Relaxed structures from a DFT study of S substituting for Si at the coincidence interface of Si-terminated CoSi2(111) with two sheets of graphene

They can include metastable forms and reference structures, such as a clean host or a free molecule. Learned potentials proposed many of the starting structures, and made any amorphous part.

A periodic cell (C84Co36SSi71), relaxed in r2SCAN+rVV10 with the first 69 atoms held:
192
Lattice="5.6295 9.7506 0 -11.259 0 0 0 0 20.6422" pbc="T T T"
C -9.938 0.454 15.361
C -2.432 0.453 15.366
C -4.844 0.918 15.366
C -1.091 0.918 15.361
C -7.257 1.382 15.364
C -3.504 1.382 15.369
C -9.669 1.847 15.358
C -5.916 1.847 15.364
C -8.33 2.31 15.364
C -0.823 2.311 15.358
C -3.235 2.775 15.366
C 0.517 2.775 15.361
C -5.648 3.239 15.358
C -1.894 3.239 15.364
C -8.061 3.704 15.366
C -4.308 3.704 15.361
C -6.72 4.168 15.361
C 0.786 4.169 15.366
C -1.627 4.632 15.364
C 2.126 4.632 15.369
C -4.04 5.097 15.358
C -0.287 5.098 15.364
C -6.452 5.561 15.358
C -2.7 5.56 15.364
C -5.112 6.025 15.361
C 2.394 6.025 15.366
C -0.019 6.489 15.358
C 3.735 6.489 15.364
C -2.432 6.954 15.366
C 1.321 6.954 15.361
C -4.844 7.419 15.366
C -1.091 7.419 15.361
C -3.504 7.883 15.369
C 4.002 7.883 15.364
C -5.916 8.348 15.364
C 1.59 8.347 15.358
C -0.823 8.812 15.358
C 2.929 8.811 15.364
C -3.236 9.276 15.366
C 0.517 9.275 15.361
C -1.895 9.74 15.364
C 5.611 9.74 15.358
Si -9.134 0.296 18.769
Si -5.378 0.299 18.769
Si -1.629 0.3 18.769
Si -3.504 3.547 18.769
Si 0.252 3.55 18.769
Si -7.258 3.551 18.769
Si -5.378 6.8 18.769
Si -1.629 6.801 18.769
Si 2.125 6.797 18.769
Co -9.133 2.464 19.424
Co -5.382 2.466 19.424
Co -1.626 2.467 19.424
Co -7.255 5.717 19.424
Co -3.503 5.714 19.424
Co 0.248 5.716 19.424
Co -5.382 8.966 19.424
Co -1.626 8.968 19.424
Co 2.126 8.964 19.424
Si -7.257 1.382 20.189
Si -3.504 1.382 20.186
Si 0.249 1.382 20.189
Si -5.38 4.632 20.189
Si -1.627 4.632 20.189
Si 2.126 4.632 20.186
Si -3.504 7.883 20.186
Si 0.249 7.883 20.189
Si 4.002 7.883 20.189
Si -9.131 2.468 1.067
Si -5.384 2.468 1.067
Si -1.628 2.466 1.061
Si -7.258 5.716 1.075
Si -3.509 5.717 1.067
Si 0.252 5.717 1.067
Si -5.383 8.962 1.067
Si -1.628 8.967 1.065
Si 2.126 8.962 1.067
Co -7.258 1.387 1.844
Co -3.505 1.382 1.836
Co 0.248 1.383 1.837
Co -1.628 4.633 1.837
Co -3.508 7.881 1.841
Co 0.252 7.881 1.843
Co -5.375 4.63 1.858
Co 2.119 4.629 1.858
Co 4.002 7.889 1.858
Si -9.126 0.295 2.577
Si -5.39 0.294 2.577
Si -1.628 0.302 2.583
Si -3.503 3.547 2.583
Si 0.246 3.548 2.582
Si -7.257 3.552 2.588
Si -5.383 6.798 2.588
Si -1.629 6.808 2.578
Si 2.127 6.798 2.588
Si -3.588 1.332 4.095
Si 0.315 1.33 4.097
Si -7.267 1.374 4.144
Si -1.638 4.712 4.097
Si -3.514 7.874 4.142
Si 0.239 7.876 4.144
Si -5.363 4.609 4.167
Si 2.088 4.609 4.167
Si 3.992 7.906 4.166
Co -9.125 0.28 4.888
Co -5.408 0.282 4.888
Co -1.638 0.367 4.896
Co -7.268 3.537 4.892
Co -3.447 3.503 4.896
Co 0.169 3.501 4.896
Co -5.386 6.794 4.891
Co -1.637 6.813 4.888
Co 2.111 6.794 4.892
S -1.64 2.456 5.56
Si -9.15 2.453 5.664
Si -5.385 2.453 5.665
Si -7.267 5.708 5.659
Si -3.506 5.706 5.664
Si 0.231 5.706 5.664
Si -5.388 8.966 5.665
Si -1.636 8.959 5.689
Si 2.114 8.965 5.665
Si -1.637 0.215 7.233
Si -9.135 0.287 7.189
Si -5.397 0.289 7.189
Si -7.265 3.543 7.192
Si -3.578 3.58 7.232
Si 0.306 3.579 7.233
Si -5.391 6.792 7.192
Si -1.636 6.799 7.189
Si 2.119 6.792 7.193
Co -1.637 2.458 7.724
Co -7.266 5.707 7.942
Co -9.133 2.454 7.954
Co -5.4 2.455 7.956
Co -3.517 5.718 7.955
Co 0.243 5.717 7.954
Co -5.383 8.951 7.956
Co -1.636 8.958 7.976
Co 2.108 8.951 7.956
Si -3.494 1.386 8.542
Si 0.218 1.386 8.543
Si -1.638 4.601 8.548
Si -7.268 1.367 8.623
Si -5.402 4.63 8.621
Si 2.127 4.63 8.618
Si -3.509 7.878 8.614
Si 0.233 7.876 8.616
Si 3.991 7.861 8.627
C -6.21 0.401 12.005
C -2.458 0.402 11.997
C -8.624 0.866 12.003
C -4.87 0.866 12.002
C -7.283 1.33 12
C 0.223 1.33 12.001
C -9.695 1.795 12.005
C -2.189 1.795 11.993
C -4.603 2.259 12.001
C -0.849 2.259 11.995
C -7.014 2.724 12.005
C -3.262 2.723 11.993
C -5.675 3.187 12.008
C 1.832 3.187 12.003
C -8.087 3.652 12.006
C -0.581 3.651 11.991
C -2.994 4.116 11.993
C 0.759 4.116 11.999
C -5.406 4.58 12.008
C -1.653 4.581 11.989
C -7.819 5.046 12.008
C -4.065 5.045 12.004
C -6.479 5.509 12.011
C 1.027 5.509 12.004
C -1.385 5.974 12
C 2.367 5.974 12.006
C -3.797 6.437 12.005
C -0.045 6.437 12.007
C -6.21 6.901 12.004
C -2.457 6.902 12.004
C -4.87 7.366 12.005
C 2.635 7.367 12.003
C 0.223 7.831 12.011
C 3.976 7.831 11.998
C -2.189 8.296 12.008
C 1.564 8.295 12.008
C -4.603 8.759 12.006
C -0.85 8.76 12.011
C -3.262 9.224 12.005
C 4.245 9.224 11.999
C 1.832 9.688 12.002
C 5.585 9.687 12.005

A slab (C84Co36SSi71), relaxed in r2SCAN+rVV10 with the first 69 atoms held:
192
Lattice="5.6295 9.7506 0 -11.259 0 0 0 0 30.24" pbc="T T F"
C -9.938 0.454 9.83
C -2.432 0.453 9.834
C -4.844 0.918 9.834
C -1.091 0.918 9.83
C -7.257 1.382 9.833
C -3.504 1.382 9.837
C -9.669 1.847 9.827
C -5.916 1.847 9.832
C -8.33 2.31 9.832
C -0.823 2.311 9.827
C -3.235 2.775 9.834
C 0.517 2.775 9.83
C -5.648 3.239 9.827
C -1.894 3.239 9.832
C -8.061 3.704 9.834
C -4.308 3.704 9.83
C -6.72 4.168 9.83
C 0.786 4.169 9.834
C -1.627 4.632 9.833
C 2.126 4.632 9.837
C -4.04 5.097 9.827
C -0.287 5.098 9.832
C -6.452 5.561 9.827
C -2.7 5.56 9.832
C -5.112 6.025 9.83
C 2.394 6.025 9.834
C -0.019 6.489 9.827
C 3.735 6.489 9.832
C -2.432 6.954 9.834
C 1.321 6.954 9.83
C -4.844 7.419 9.834
C -1.091 7.419 9.83
C -3.504 7.883 9.837
C 4.002 7.883 9.833
C -5.916 8.348 9.832
C 1.59 8.347 9.827
C -0.823 8.812 9.827
C 2.929 8.811 9.832
C -3.236 9.276 9.834
C 0.517 9.275 9.83
C -1.895 9.74 9.832
C 5.611 9.74 9.827
Si -9.134 0.296 13.237
Si -5.378 0.299 13.237
Si -1.629 0.3 13.237
Si -3.504 3.547 13.237
Si 0.252 3.55 13.237
Si -7.258 3.551 13.237
Si -5.378 6.8 13.237
Si -1.629 6.801 13.237
Si 2.125 6.797 13.237
Co -9.133 2.464 13.892
Co -5.382 2.466 13.892
Co -1.626 2.467 13.892
Co -7.255 5.717 13.892
Co -3.503 5.714 13.892
Co 0.248 5.716 13.892
Co -5.382 8.966 13.892
Co -1.626 8.968 13.892
Co 2.126 8.964 13.892
Si -7.257 1.382 14.658
Si -3.504 1.382 14.655
Si 0.249 1.382 14.657
Si -5.38 4.632 14.657
Si -1.627 4.632 14.658
Si 2.126 4.632 14.655
Si -3.504 7.883 14.655
Si 0.249 7.883 14.657
Si 4.002 7.883 14.658
C -6.179 0.421 6.459
C -2.426 0.42 6.46
C -8.592 0.885 6.46
C -4.839 0.885 6.459
C -7.252 1.349 6.459
C 0.254 1.349 6.46
C -9.664 1.813 6.459
C -2.158 1.813 6.459
C -4.571 2.278 6.459
C -0.818 2.278 6.459
C -6.984 2.742 6.459
C -3.231 2.742 6.459
C -9.396 3.206 6.459
C -5.643 3.206 6.46
C -8.056 3.671 6.459
C -0.55 3.671 6.459
C -2.962 4.135 6.46
C 0.79 4.135 6.459
C -5.375 4.599 6.461
C -1.622 4.599 6.46
C -7.788 5.064 6.46
C -4.035 5.064 6.462
C -6.447 5.528 6.462
C 1.059 5.528 6.459
C -1.354 5.992 6.46
C 2.399 5.992 6.46
C -3.767 6.457 6.463
C -0.014 6.456 6.459
C -6.179 6.921 6.463
C -2.426 6.921 6.462
C -4.839 7.385 6.464
C 2.667 7.385 6.46
C 0.254 7.849 6.459
C 4.007 7.849 6.462
C -2.158 8.314 6.461
C 1.595 8.314 6.459
C -4.571 8.778 6.463
C -0.818 8.778 6.459
C -3.231 9.242 6.462
C 4.276 9.242 6.461
C -5.643 9.707 6.462
C 1.863 9.707 6.459
Si -9.135 2.464 16.179
Si -5.381 2.463 16.18
Si -1.629 2.464 16.18
Si -7.258 5.714 16.178
Si -3.505 5.713 16.177
Si 0.247 5.714 16.178
Si -5.382 8.965 16.177
Si -1.628 8.965 16.177
Si 2.124 8.965 16.18
Co 2.125 4.631 16.949
Co -3.505 7.881 16.94
Co -7.258 1.38 16.956
Co -3.505 1.381 16.958
Co 0.248 1.38 16.956
Co -5.381 4.631 16.956
Co -1.629 4.632 16.956
Co 0.248 7.881 16.956
Co 4.002 7.881 16.957
Si -9.134 0.294 17.693
Si -5.381 0.298 17.696
Si -1.629 0.298 17.697
Si -7.259 3.548 17.691
Si -3.504 3.547 17.697
Si 0.25 3.548 17.692
Si -5.378 6.799 17.693
Si -1.632 6.8 17.693
Si 2.125 6.797 17.691
Si 2.115 4.621 19.242
Si -3.514 7.872 19.227
Si -7.27 1.372 19.256
Si -3.515 1.371 19.267
Si 0.24 1.372 19.256
Si -5.393 4.622 19.256
Si -1.637 4.622 19.257
Si 0.238 7.87 19.256
Si 3.992 7.869 19.257
Co -9.145 0.282 19.995
Co -5.402 0.282 20
Co -1.629 0.282 20.001
Co -7.27 3.539 19.995
Co -3.515 3.549 20.001
Co 0.241 3.539 19.995
Co -5.386 6.79 19.995
Co -1.643 6.791 19.995
Co 2.115 6.785 19.994
Si -9.144 2.461 20.759
Si -5.388 2.453 20.764
Si -1.64 2.453 20.765
Si -7.274 5.701 20.759
Si -3.514 5.71 20.782
Si 0.244 5.701 20.759
Si -5.387 8.952 20.781
Si -1.643 8.953 20.781
Si 2.114 8.958 20.764
Si -9.145 0.34 22.247
Si -5.436 6.761 22.248
Si -1.592 6.761 22.247
Si -5.433 0.263 22.305
Si -1.596 0.263 22.306
Si -7.269 3.538 22.297
Si 0.241 3.538 22.298
Si -3.514 3.585 22.306
Si 2.115 6.785 22.297
Co -5.383 2.448 23.041
Co -1.647 2.448 23.041
Co 2.114 8.964 23.04
Co -9.144 2.446 23.055
Co -7.262 5.706 23.054
Co 0.233 5.706 23.054
Co -3.514 5.81 23.089
Co -5.299 8.899 23.087
Co -1.732 8.9 23.088
Si -7.25 1.374 23.691
Si -3.516 1.37 23.675
Si 0.22 1.374 23.691
Si -5.386 4.603 23.691
Si -1.643 4.602 23.691
Si 2.114 4.62 23.717
Si 0.25 7.884 23.69
Si 3.978 7.883 23.69
S -3.516 7.87 23.881
